Relaxed structures from a DFT study of interstitial H in amorphous In-Ga-Zn oxide (In:Ga:Zn = 5:1:3)

They can include metastable forms and reference structures, such as a clean host or a free molecule. Learned potentials proposed many of the starting structures, and made any amorphous part.

A periodic cell (Ga8HIn40O96Zn24, charge +1), relaxed in r2SCAN:
169
Lattice="13.0195 0 0 0 13.0195 0 0 0 13.0195" pbc="T T T"
O 5.536 0.561 0.094
In 12.852 6.349 0.125
O 10.823 10.464 0.099
O 0.529 8.468 0.199
In 1.289 1.107 0.284
In 2.745 8.932 0.32
O 12.205 0.552 0.63
O 9.537 2.311 0.559
O 11.087 7.218 0.609
In 8.948 7.303 0.588
O 6.958 7.972 0.615
In 3.917 12.326 0.624
In 11.606 2.744 0.764
In 7.894 3.709 0.78
O 3.927 5.157 0.829
Ga 6.267 9.637 0.936
O 2.476 10.904 0.865
In 2.041 4.244 1.014
In 5.155 6.919 1.062
O 5.886 3.147 1.176
In 11.802 9.104 1.412
Zn 9.083 0.637 1.514
O 0.591 2.773 1.505
Zn 9.356 10.797 1.526
O 4.711 8.981 1.702
O 7.384 10.928 1.692
O 2.386 0.634 2.045
Zn 5.734 1.226 1.969
O 0.662 5.819 2.002
O 9.633 8.946 2.05
Zn 12.118 12.709 2.38
O 11.035 3.801 2.496
O 2.171 8.635 2.497
Zn 1.628 10.671 2.569
O 12.714 10.839 2.579
O 10.139 12.358 2.56
O 4.852 12.497 2.64
O 7.552 0.674 2.706
In 4.736 4.11 2.678
O 8.871 6.245 2.679
O 7.924 3.867 2.843
O 5.621 5.98 2.805
O 2.65 3.643 2.98
Ga 1.621 1.982 3.264
Zn 0.9 7.523 3.297
O 12.043 8.318 3.426
Ga 9.612 4.473 3.459
In 12.545 4.873 3.455
In 6.571 11.699 3.519
O 0.063 0.896 3.591
O 5.384 2.273 3.602
In 3.883 9.129 3.642
Zn 7.252 5.827 3.676
In 10.033 7.669 3.683
Zn 3.276 12.749 3.816
In 7.511 2.192 4.129
O 2.7 10.926 4.189
O 10.822 5.693 4.383
O 5.662 10.042 4.378
Zn 9.601 12.237 4.401
O 0.555 3.451 4.59
In 12.356 10.183 4.586
O 2.74 1.357 4.804
O 0.839 6.281 4.779
In 2.285 4.802 4.884
O 9.184 3.317 4.958
O 4.279 4.47 4.957
O 4.245 7.628 5.113
O 7.779 12.393 5.129
Ga 12.774 0.558 5.328
O 10.423 10.658 5.262
In 4.575 2.41 5.516
O 9.131 7.917 5.519
O 0.874 9.149 5.48
O 10.863 0.572 5.563
O 6.971 5.605 5.572
O 0.102 11.842 5.79
Zn 5.035 6.002 5.945
O 6.646 2.414 5.991
Zn 10.328 2.329 6.176
In 5.303 9.07 6.215
Zn 10.789 5.723 6.292
Zn 0.549 7.505 6.377
In 1.928 10.687 6.426
Ga 0.206 3.442 6.46
O 0.396 1.62 6.731
In 7.757 3.983 6.746
Zn 7.952 6.936 6.743
O 11.504 3.897 6.824
O 3.252 12.282 6.776
O 1.636 4.472 6.902
Ga 7.334 12.11 6.911
In 10.215 8.845 6.965
In 10.902 11.983 6.993
O 11.682 7.221 7.155
In 2.332 0.983 7.274
O 3.581 9.611 7.331
O 6.281 10.637 7.271
O 3.84 2.359 7.429
O 9.159 5.448 7.384
O 6.378 7.772 7.44
O 11.619 10.097 7.603
O 9.191 2.557 7.725
O 4.518 5.449 7.831
O 8.948 11.866 7.832
O 6.347 0.314 7.855
Zn 4.511 11.367 7.934
O 1.296 7.545 8.187
Zn 7.632 1.663 8.435
O 8.866 8.453 8.522
In 2.14 5.556 8.619
O 12.013 12.707 8.554
O 6.815 3.525 8.722
In 10.28 4.166 8.715
Zn 7.04 9.376 8.684
O 1.476 10.628 8.732
In 4.703 3.57 8.929
In 5.392 6.879 9.162
In 12.332 7.156 9.21
In 2.811 8.833 9.208
O 1.749 0.685 9.32
In 12.416 10.785 9.343
O 11.855 3.054 9.622
O 0.281 5.424 9.639
O 5.104 8.909 9.615
Zn 5.691 0.245 9.716
Ga 8.68 11.805 9.721
O 4.388 11.785 9.846
In 12.673 1.075 9.856
O 2.804 3.967 9.918
O 10.446 6.114 9.913
O 7.323 6.369 9.874
O 3.333 6.813 9.866
Ga 8.934 7.277 9.952
O 7.887 0.475 10.085
O 7.324 10.667 10.122
O 4.746 1.832 10.323
H 11.271 2.776 10.359
O 12.112 8.88 10.413
O 10.288 11.211 10.436
In 2.276 11.768 10.42
O 9.34 3.625 10.539
In 7.35 4.448 10.644
In 2.645 2.003 10.752
Zn 5.476 10.354 10.811
Zn 0.242 4.103 11.025
O 5.245 4.594 11.043
O 10.95 1.058 11.146
O 2.373 9.693 11.174
O 0.076 11.598 11.22
Zn 10.332 9.494 11.37
In 8.974 1.611 11.505
O 0.618 2.157 11.461
In 3.458 5.61 11.633
O 9.133 8.09 11.583
Zn 10.2 5.052 11.678
Zn 0.455 9.627 11.676
O 2.654 0.073 12.022
O 7.257 2.772 11.954
In 11.183 12.298 12.17
In 5.151 2.614 12.308
O 1.438 5.307 12.276
O 11.833 4.447 12.482
O 3.937 7.495 12.506
O 8.525 5.367 12.691
O 5.575 10.841 12.685
O 3.051 2.714 12.756
O 8.829 12.749 12.781
Zn 6.989 12.251 12.885

A periodic cell (Ga8HIn40O96Zn24, charge +1), relaxed in HSE06:
169
Lattice="13.0195 0 0 0 13.0195 0 0 0 13.0195" pbc="T T T"
In 12.85 6.349 0.143
O 10.822 10.476 0.095
O 5.47 0.546 0.186
In 1.197 1.135 0.199
O 0.533 8.471 0.204
In 2.756 8.931 0.325
O 9.528 2.328 0.547
O 12.165 0.552 0.607
O 11.095 7.239 0.596
In 8.959 7.302 0.589
O 6.971 7.951 0.639
In 11.567 2.79 0.76
In 7.876 3.708 0.765
In 3.796 12.454 0.764
O 3.881 5.173 0.87
Ga 6.283 9.625 0.924
O 2.529 10.885 0.897
In 2.019 4.22 1.001
In 5.156 6.921 1.062
O 5.874 3.164 1.164
O 0.541 2.795 1.386
In 11.803 9.117 1.402
Zn 9.073 0.647 1.514
Zn 9.358 10.806 1.539
O 4.735 8.964 1.705
O 7.377 10.916 1.731
O 2.367 0.658 1.878
Zn 5.726 1.235 2.034
O 0.641 5.797 2.01
O 9.649 8.952 2.052
Zn 12.142 12.723 2.364
O 11.03 3.818 2.502
O 2.192 8.607 2.49
Zn 1.657 10.65 2.588
O 12.74 10.85 2.58
O 10.152 12.377 2.552
O 7.56 0.713 2.733
In 4.702 4.129 2.65
O 8.886 6.272 2.71
O 7.939 3.903 2.817
O 5.605 5.979 2.797
O 4.822 12.542 2.815
O 2.618 3.569 2.964
Ga 1.777 1.845 3.232
Zn 0.893 7.501 3.267
O 12.054 8.341 3.405
Ga 9.618 4.514 3.451
In 12.544 4.853 3.469
In 6.57 11.676 3.535
O 0.16 0.885 3.581
O 5.399 2.361 3.605
In 3.901 9.073 3.634
Zn 7.24 5.836 3.656
In 10.057 7.689 3.686
In 7.516 2.261 4.104
O 2.692 10.812 4.241
Zn 3.45 12.566 4.273
O 10.845 5.712 4.385
O 5.631 10.041 4.396
Zn 9.613 12.247 4.391
O 0.515 3.479 4.648
In 12.368 10.203 4.573
O 2.822 1.326 4.792
O 0.867 6.289 4.774
O 9.184 3.351 4.941
O 4.227 4.485 4.944
In 2.241 4.763 4.893
O 4.252 7.629 5.13
O 7.79 12.341 5.117
Ga 12.811 0.577 5.319
O 10.462 10.692 5.251
In 4.602 2.461 5.514
O 9.181 7.937 5.528
O 0.803 9.157 5.547
O 10.908 0.601 5.558
O 6.967 5.606 5.563
O 0.125 11.858 5.784
Zn 5.027 5.992 5.939
O 6.66 2.438 5.969
Zn 10.322 2.352 6.158
In 5.282 9.07 6.224
Zn 10.789 5.715 6.296
Zn 0.562 7.476 6.39
Ga 0.201 3.451 6.503
In 1.883 10.65 6.485
O 0.452 1.626 6.724
In 7.751 3.997 6.747
Zn 7.954 6.949 6.705
O 3.26 12.28 6.65
O 11.5 3.897 6.856
O 1.628 4.49 6.928
Ga 7.345 12.098 6.899
In 10.247 8.815 7.004
In 10.915 11.993 6.973
O 11.693 7.203 7.184
O 6.272 10.641 7.244
In 2.363 0.97 7.291
O 3.567 9.619 7.345
O 3.859 2.346 7.413
O 9.148 5.449 7.378
O 6.384 7.785 7.431
O 11.589 10.12 7.623
O 9.175 2.576 7.702
O 6.356 0.309 7.829
O 4.551 5.443 7.836
O 8.963 11.898 7.813
Zn 4.502 11.369 7.898
O 1.312 7.543 8.211
Zn 7.635 1.662 8.425
O 8.873 8.431 8.523
O 12.016 12.707 8.544
In 2.136 5.556 8.644
Zn 7.051 9.374 8.649
O 6.797 3.521 8.714
In 10.249 4.163 8.715
O 1.477 10.643 8.735
In 4.696 3.568 8.926
In 5.402 6.877 9.15
In 12.336 7.145 9.223
In 2.83 8.818 9.227
O 1.759 0.673 9.302
In 12.416 10.793 9.342
O 11.815 3.048 9.614
O 0.281 5.425 9.645
O 5.087 8.892 9.607
Zn 5.685 0.241 9.683
Ga 8.686 11.819 9.697
In 12.661 1.089 9.816
O 4.373 11.783 9.805
O 2.81 3.946 9.883
O 10.435 6.106 9.901
O 7.31 6.353 9.89
O 3.351 6.789 9.875
Ga 8.923 7.261 9.955
O 7.898 0.483 10.069
O 7.324 10.682 10.053
O 4.75 1.824 10.323
H 11.242 2.755 10.346
O 12.115 8.877 10.393
O 10.276 11.214 10.437
In 2.282 11.761 10.437
O 9.307 3.624 10.531
In 7.32 4.424 10.633
In 2.653 1.996 10.731
Zn 5.498 10.355 10.784
Zn 0.222 4.112 11.033
O 10.935 1.044 11.118
O 5.232 4.578 11.065
O 2.371 9.689 11.165
O 0.067 11.579 11.213
O 0.616 2.162 11.384
Zn 10.33 9.492 11.367
In 8.965 1.601 11.507
In 3.456 5.598 11.649
O 9.136 8.08 11.579
Zn 10.173 5.055 11.664
Zn 0.456 9.606 11.663
O 2.613 0.083 12.013
O 7.245 2.758 11.951
In 11.179 12.296 12.148
In 5.143 2.596 12.315
O 1.434 5.32 12.282
O 11.814 4.475 12.469
O 3.924 7.478 12.525
O 3.057 2.76 12.693
O 8.529 5.367 12.716
O 5.652 10.796 12.652
O 8.781 12.774 12.788
Zn 6.945 12.252 12.92

A periodic cell (Ga8HIn40O96Zn24, charge +1), relaxed in r2SCAN:
169
Lattice="13.0195 0 0 0 13.0195 0 0 0 13.0195" pbc="T T T"
In 12.825 6.33 0.137
O 10.801 10.469 0.092
O 5.488 0.443 0.211
In 1.097 1.061 0.208
O 0.524 8.455 0.187
In 2.762 8.91 0.295
O 9.455 2.319 0.497
O 12.079 0.541 0.614
O 11.069 7.206 0.624
In 8.943 7.288 0.568
O 6.957 7.929 0.64
In 11.527 2.775 0.691
In 7.837 3.724 0.748
In 3.743 12.437 0.826
Ga 6.267 9.607 0.886
O 2.448 10.879 0.879
O 3.901 5.19 0.952
In 1.994 4.246 1.07
In 5.134 6.932 1.142
O 5.853 3.093 1.163
O 0.52 2.773 1.361
In 11.8 9.092 1.406
Zn 9.036 0.63 1.467
Zn 9.34 10.772 1.536
O 4.711 9.008 1.71
O 7.36 10.911 1.683
O 2.373 0.751 1.853
O 0.588 5.756 2.022
O 9.632 8.934 2.049
Zn 5.703 1.203 2.069
Zn 12.07 12.667 2.354
O 10.976 3.761 2.459
O 2.167 8.572 2.505
O 12.703 10.809 2.543
O 10.099 12.351 2.531
Zn 1.618 10.599 2.587
O 7.54 0.662 2.705
In 4.722 4.118 2.699
O 8.829 6.251 2.684
O 7.889 3.877 2.809
O 4.783 12.533 2.824
O 2.696 3.546 2.928
O 5.597 5.989 2.894
Ga 1.649 1.923 3.252
Zn 0.906 7.39 3.273
Ga 9.581 4.5 3.402
O 12.069 8.3 3.421
O 0.165 0.713 3.529
In 12.531 4.712 3.499
In 6.56 11.656 3.516
O 5.422 2.334 3.639
Zn 7.24 5.859 3.742
In 10.065 7.64 3.659
In 3.872 9.087 3.66
In 7.535 2.198 4.11
O 2.659 10.842 4.222
O 10.826 5.676 4.33
Zn 3.392 12.609 4.278
O 0.577 3.204 4.409
O 5.625 10.038 4.415
Zn 9.612 12.227 4.386
In 12.382 10.183 4.559
O 2.789 1.35 4.821
O 0.857 6.154 4.786
O 9.151 3.358 4.925
In 2.118 4.486 5.013
O 4.156 4.432 5.063
O 7.791 12.367 5.099
O 4.24 7.646 5.163
Ga 12.801 0.614 5.282
O 10.444 10.644 5.252
O 10.879 0.58 5.5
In 4.628 2.398 5.55
O 9.149 7.875 5.504
O 0.844 9.138 5.509
O 6.894 5.63 5.638
O 0.086 11.868 5.795
Zn 4.918 5.993 5.95
O 6.701 2.384 6.009
Zn 10.322 2.336 6.088
Zn 10.779 5.732 6.249
Zn 0.575 7.427 6.295
In 5.302 9.048 6.264
In 1.875 10.671 6.467
O 3.277 12.305 6.621
O 0.412 1.585 6.736
O 11.434 3.902 6.658
In 7.799 3.999 6.718
Zn 7.979 6.927 6.785
In 10.294 8.874 6.862
Ga 7.352 12.103 6.875
O 1.481 4.354 7.035
In 10.959 12.01 6.967
O 11.711 7.221 7.099
In 2.34 0.982 7.273
Ga 0.017 3.318 7.296
O 3.584 9.676 7.339
O 6.307 10.63 7.251
O 3.856 2.363 7.449
O 9.187 5.432 7.392
O 6.451 7.834 7.543
O 11.651 10.125 7.613
O 9.2 2.513 7.69
O 6.3 0.282 7.795
O 8.964 11.883 7.798
O 4.329 5.662 7.92
Zn 4.531 11.428 7.863
O 1.336 7.572 8.105
Zn 7.581 1.663 8.328
O 9.032 8.481 8.488
In 2.14 5.593 8.576
Zn 7.25 9.388 8.562
O 11.966 12.747 8.591
O 6.784 3.549 8.658
In 10.359 4.063 8.695
O 1.467 10.692 8.727
In 4.687 3.653 8.896
O 12.308 3.128 9.031
In 12.325 7.226 9.149
In 2.754 8.902 9.193
O 1.745 0.701 9.314
In 5.505 6.854 9.283
In 12.401 10.842 9.367
Zn 5.677 0.26 9.675
O 0.337 5.588 9.749
O 4.853 8.748 9.713
Ga 8.654 11.815 9.679
In 12.569 1.215 9.826
O 2.808 4 9.848
O 7.503 6.372 9.75
O 4.385 11.784 9.795
O 10.531 6.089 9.87
Ga 9.072 7.284 9.9
O 7.836 0.48 10.034
O 7.311 10.62 10.021
O 2.768 6.875 10.235
O 4.769 1.873 10.301
O 12.126 8.923 10.401
O 10.243 11.219 10.428
In 2.276 11.829 10.448
O 9.355 3.614 10.477
In 7.373 4.484 10.559
O 5.28 5.092 10.644
H 1.872 6.835 10.615
In 2.624 2.063 10.703
Zn 5.463 10.286 10.707
Zn 0.22 4.144 10.993
O 10.919 1.102 11.128
O 2.348 9.761 11.186
O 0.058 11.627 11.26
In 8.943 1.646 11.435
O 0.594 2.216 11.423
Zn 10.341 9.501 11.371
Zn 10.183 5.06 11.619
O 9.17 8.07 11.557
Zn 0.439 9.679 11.714
In 3.506 5.404 11.772
O 7.18 2.84 11.865
O 2.646 0.187 12.037
In 11.106 12.313 12.132
In 5.177 2.354 12.346
O 1.422 5.301 12.321
O 11.802 4.464 12.42
O 3.223 3.095 12.484
O 3.944 7.424 12.545
O 8.509 5.358 12.646
O 5.662 10.741 12.575
O 8.772 12.777 12.722
Zn 6.97 12.162 12.865

A periodic cell (Ga8HIn40O96Zn24, charge +1), relaxed in HSE06:
169
Lattice="13.0195 0 0 0 13.0195 0 0 0 13.0195" pbc="T T T"
O 10.805 10.475 0.095
O 5.456 0.437 0.219
In 1.075 1.085 0.196
In 12.827 6.331 0.156
O 0.525 8.46 0.2
In 2.761 8.914 0.302
O 9.462 2.331 0.491
O 12.077 0.545 0.608
O 11.079 7.223 0.616
In 8.957 7.284 0.562
In 11.517 2.8 0.696
In 7.84 3.723 0.73
O 6.974 7.911 0.661
O 3.905 5.19 0.926
Ga 6.288 9.592 0.897
O 2.499 10.87 0.904
In 3.707 12.48 0.856
O 5.866 3.088 1.144
In 1.997 4.243 1.06
In 5.139 6.936 1.143
O 0.504 2.798 1.312
In 11.799 9.101 1.404
Zn 9.039 0.636 1.479
Zn 9.346 10.774 1.555
O 4.742 8.992 1.729
O 7.36 10.903 1.715
O 2.338 0.769 1.842
O 0.586 5.754 2.025
Zn 5.715 1.2 2.076
O 9.646 8.931 2.05
Zn 12.082 12.681 2.357
O 10.986 3.769 2.465
O 2.188 8.566 2.508
O 10.105 12.357 2.544
Zn 1.625 10.582 2.592
O 12.712 10.816 2.555
O 7.547 0.69 2.725
In 4.712 4.112 2.657
O 8.845 6.261 2.706
O 7.906 3.897 2.78
O 4.785 12.544 2.844
O 2.701 3.542 2.901
O 5.587 5.964 2.871
Ga 1.674 1.921 3.276
Zn 0.906 7.394 3.265
Ga 9.592 4.516 3.395
O 12.072 8.318 3.411
O 0.166 0.736 3.548
In 12.539 4.715 3.494
In 6.547 11.646 3.526
O 5.416 2.369 3.622
Zn 7.23 5.858 3.722
In 10.082 7.645 3.656
In 3.884 9.087 3.659
In 7.518 2.252 4.082
O 2.661 10.822 4.234
O 10.849 5.681 4.325
Zn 3.402 12.583 4.316
O 0.602 3.229 4.393
O 5.609 10.046 4.432
Zn 9.614 12.22 4.399
In 12.383 10.196 4.559
O 2.816 1.347 4.81
O 0.869 6.168 4.786
O 9.141 3.372 4.905
In 2.106 4.507 5.029
O 4.125 4.441 5.067
O 7.785 12.317 5.095
O 4.253 7.656 5.159
Ga 12.805 0.605 5.298
O 10.465 10.648 5.266
O 10.887 0.579 5.526
In 4.619 2.425 5.529
O 9.196 7.873 5.506
O 0.811 9.156 5.543
O 6.896 5.629 5.629
O 0.092 11.866 5.8
Zn 4.919 5.994 5.94
O 6.686 2.412 5.972
Zn 10.308 2.347 6.069
Zn 10.779 5.731 6.247
Zn 0.584 7.432 6.308
In 5.284 9.053 6.273
In 1.864 10.667 6.482
O 3.25 12.303 6.635
O 0.444 1.599 6.724
O 11.432 3.898 6.653
In 7.787 3.998 6.71
Zn 7.982 6.932 6.76
In 10.318 8.858 6.878
Ga 7.345 12.096 6.873
O 1.458 4.376 7.04
In 10.95 12.012 6.982
O 11.72 7.213 7.121
O 6.29 10.633 7.246
In 2.351 0.987 7.296
Ga 0.01 3.318 7.296
O 3.568 9.669 7.347
O 3.861 2.364 7.43
O 9.178 5.417 7.38
O 6.447 7.836 7.529
O 11.616 10.142 7.644
O 9.184 2.525 7.671
O 6.317 0.29 7.792
O 8.959 11.896 7.796
O 4.328 5.656 7.925
Zn 4.51 11.408 7.871
O 1.35 7.557 8.122
Zn 7.592 1.663 8.345
O 9.031 8.45 8.47
Zn 7.271 9.39 8.53
O 6.764 3.548 8.647
In 2.145 5.583 8.586
O 11.979 12.747 8.593
In 10.341 4.053 8.681
O 1.468 10.683 8.743
In 4.675 3.647 8.891
O 12.28 3.117 9.013
In 12.329 7.207 9.158
In 2.747 8.89 9.208
O 1.755 0.699 9.322
In 5.51 6.845 9.265
In 12.411 10.846 9.368
Zn 5.66 0.257 9.655
O 4.832 8.715 9.717
Ga 8.654 11.821 9.677
In 12.555 1.222 9.822
O 2.805 3.98 9.83
O 0.348 5.588 9.762
O 7.494 6.362 9.763
O 4.379 11.774 9.799
O 10.526 6.076 9.853
Ga 9.067 7.268 9.895
O 7.85 0.485 10.04
O 7.314 10.619 9.987
O 4.764 1.869 10.305
O 2.74 6.859 10.26
O 12.132 8.912 10.383
O 10.232 11.225 10.439
O 9.337 3.608 10.46
In 7.356 4.467 10.535
In 2.274 11.825 10.458
O 5.269 5.094 10.637
H 1.834 6.78 10.6
In 2.624 2.061 10.706
Zn 5.48 10.262 10.694
Zn 0.225 4.153 11.017
O 10.912 1.082 11.12
O 2.346 9.765 11.189
O 0.047 11.609 11.258
In 8.947 1.641 11.444
O 0.593 2.217 11.398
Zn 10.346 9.501 11.368
O 9.185 8.057 11.546
Zn 10.175 5.05 11.601
Zn 0.439 9.656 11.702
In 3.511 5.425 11.777
O 7.18 2.843 11.855
O 2.612 0.183 12.047
In 11.114 12.308 12.129
In 5.18 2.346 12.342
O 1.425 5.312 12.337
O 11.795 4.479 12.424
O 3.232 3.09 12.473
O 3.938 7.433 12.571
O 5.73 10.697 12.558
O 8.527 5.356 12.663
O 8.756 12.796 12.738
Zn 6.959 12.16 12.885

A periodic cell (Ga8HIn40O96Zn24, charge +1), relaxed in r2SCAN:
169
Lattice="13.0195 0 0 0 13.0195 0 0 0 13.0195" pbc="T T T"
O 5.516 0.578 0.089
In 12.873 6.329 0.113
O 10.813 10.456 0.102
O 0.554 8.446 0.202
In 1.19 1.043 0.283
In 2.744 8.96 0.358
O 9.512 2.322 0.524
O 12.141 0.53 0.623
O 11.099 7.214 0.567
In 8.958 7.301 0.58
In 11.585 2.758 0.706
O 6.974 7.991 0.672
In 3.884 12.367 0.673
In 7.885 3.728 0.76
O 3.936 5.249 0.856
Ga 6.271 9.663 0.948
O 2.459 10.921 0.891
In 2.052 4.221 0.994
O 5.868 3.187 1.148
In 5.173 6.986 1.194
O 0.573 2.752 1.418
In 11.813 9.079 1.412
Zn 9.072 0.635 1.488
Zn 9.36 10.774 1.537
O 7.396 10.944 1.7
O 4.732 9.039 1.775
O 2.398 0.65 1.989
Zn 5.733 1.253 1.961
O 0.637 5.774 1.999
O 9.655 8.928 2.056
Zn 12.073 12.673 2.372
O 11.02 3.789 2.455
O 2.169 8.611 2.523
Zn 1.601 10.652 2.585
O 12.691 10.81 2.564
O 10.109 12.35 2.553
O 7.546 0.685 2.687
In 4.72 4.125 2.699
O 8.859 6.251 2.673
O 4.85 12.524 2.654
O 7.915 3.878 2.819
O 2.702 3.583 2.891
O 5.602 5.982 2.907
Ga 1.59 2 3.246
Zn 0.928 7.415 3.292
Ga 9.614 4.484 3.416
O 12.075 8.291 3.433
O 0.11 0.778 3.543
In 12.557 4.774 3.489
In 6.566 11.707 3.521
O 5.408 2.301 3.594
Zn 7.271 5.823 3.712
In 10.063 7.648 3.683
In 3.858 9.159 3.694
Zn 3.259 12.745 3.819
In 7.516 2.199 4.11
O 2.666 10.935 4.195
O 0.596 3.274 4.427
O 10.829 5.679 4.351
O 5.637 10.088 4.427
Zn 9.607 12.225 4.404
In 12.369 10.177 4.583
O 2.758 1.338 4.805
O 0.859 6.191 4.816
O 9.16 3.336 4.927
O 4.162 4.423 5.021
In 2.133 4.536 5.05
O 4.26 7.652 5.138
O 7.786 12.389 5.122
Ga 12.789 0.606 5.296
O 10.429 10.638 5.265
O 10.871 0.572 5.519
In 4.589 2.367 5.505
O 9.151 7.858 5.531
O 0.877 9.148 5.492
O 6.932 5.593 5.601
O 0.084 11.867 5.806
Zn 4.972 5.98 5.9
O 6.657 2.403 5.989
Zn 10.342 2.338 6.087
In 5.322 9.062 6.245
Zn 10.746 5.755 6.272
Zn 0.528 7.478 6.333
In 1.908 10.673 6.463
O 0.407 1.61 6.731
O 11.426 3.928 6.671
In 7.8 3.971 6.721
Zn 7.948 6.912 6.784
O 3.271 12.246 6.763
In 10.211 8.87 6.946
Ga 7.347 12.09 6.902
In 10.947 12.002 6.979
O 1.509 4.365 7.096
O 11.682 7.23 7.145
In 2.318 0.924 7.239
Ga 0.007 3.344 7.294
O 6.302 10.621 7.296
O 3.813 2.341 7.412
O 9.158 5.424 7.425
O 3.59 9.612 7.356
O 6.376 7.754 7.485
O 11.618 10.104 7.619
O 9.226 2.503 7.687
O 6.343 0.297 7.836
O 4.418 5.462 7.849
O 8.966 11.869 7.819
Zn 4.529 11.366 7.943
O 1.306 7.618 8.152
Zn 7.661 1.628 8.381
O 8.875 8.445 8.515
In 2.165 5.72 8.591
O 11.976 12.726 8.594
H 2.293 3.349 8.671
O 6.849 3.513 8.692
In 10.352 4.058 8.71
Zn 7.046 9.358 8.714
O 1.455 10.63 8.737
In 4.762 3.541 8.868
O 12.31 3.117 9.035
In 5.378 6.857 9.192
In 12.313 7.191 9.199
In 2.827 8.872 9.232
O 1.724 0.66 9.308
In 12.387 10.81 9.367
O 2.614 3.688 9.527
O 5.097 8.895 9.646
Zn 5.71 0.232 9.708
O 0.373 5.553 9.73
Ga 8.676 11.807 9.705
In 12.582 1.199 9.827
O 10.472 6.101 9.892
O 7.326 6.374 9.879
O 3.319 6.823 9.947
Ga 8.959 7.258 9.933
O 4.373 11.793 9.856
O 7.883 0.484 10.065
O 7.308 10.685 10.121
O 4.748 1.837 10.29
O 12.099 8.891 10.42
O 10.268 11.2 10.439
In 2.238 11.765 10.417
O 9.374 3.616 10.5
In 7.362 4.454 10.593
In 2.649 1.879 10.781
Zn 5.462 10.358 10.827
O 5.136 4.644 10.861
Zn 0.243 4.1 10.969
O 10.949 1.076 11.14
O 2.375 9.703 11.187
O 0.07 11.563 11.257
O 0.609 2.179 11.444
Zn 10.327 9.481 11.384
In 8.988 1.639 11.467
Zn 10.213 5.057 11.644
O 9.121 8.077 11.568
Zn 0.45 9.61 11.684
In 3.531 5.763 11.779
O 7.243 2.819 11.902
O 2.616 0.067 12.045
In 11.156 12.292 12.145
In 5.164 2.61 12.28
O 1.501 5.311 12.262
O 11.859 4.454 12.42
O 3.102 2.836 12.618
O 4.056 7.623 12.564
O 8.537 5.368 12.662
O 5.573 10.855 12.697
O 8.811 12.775 12.747
Zn 6.979 12.264 12.872
